Relaxed structures from a DFT study of gaseous Zn(OMe)2; name: dimethoxozinc

They can include metastable forms and fragments. An ion may have rearranged or come apart. Learned potentials proposed many of the starting structures.

The neutral form of Zn(OMe)2 (2 C, 6 H, 2 O and 1 Zn atoms, singlet), relaxed in ωB97X-D3(BJ):
11
pbc="F F F"
Zn -0.391 -0.45 -0.076
C 2.093 -1.555 -0.826
O 0.895 -1.658 -0.091
H 1.918 -1.517 -1.909
H 2.683 -0.672 -0.546
H 2.704 -2.44 -0.619
C -1.977 1.689 0.848
O -1.779 0.641 -0.074
H -2.033 1.331 1.885
H -1.186 2.449 0.794
H -2.927 2.181 0.615

The cation of Zn(OMe)2 (2 C, 6 H, 2 O and 1 Zn atoms, charge +1, doublet), relaxed in ωB97X-D3(BJ):
11
pbc="F F F"
Zn 0.061 -0.082 -0.023
C -0.911 1.329 2.415
O -0.191 0.346 1.8
H -1.555 0.829 3.17
H -1.462 1.995 1.752
H -0.203 1.868 3.082
C 0.889 -1.307 -2.461
O 0.166 -0.31 -1.731
H 0.684 -1.132 -3.518
H 0.556 -2.314 -2.198
H 1.965 -1.222 -2.29

The anion of Zn(OMe)2 (2 C, 6 H, 2 O and 1 Zn atoms, charge -1, doublet), relaxed in ωB97X-D3(BJ):
11
pbc="F F F"
Zn 0.839 -0.344 1.137
C 1.299 -1.311 -1.486
O 1.77 -1.357 -0.178
H 1.025 -2.32 -1.855
H 0.409 -0.673 -1.614
H 2.071 -0.927 -2.182
C -1.492 1.397 1.254
O -0.664 0.627 0.46
H -2.053 0.808 2.006
H -0.956 2.184 1.82
H -2.249 1.916 0.637
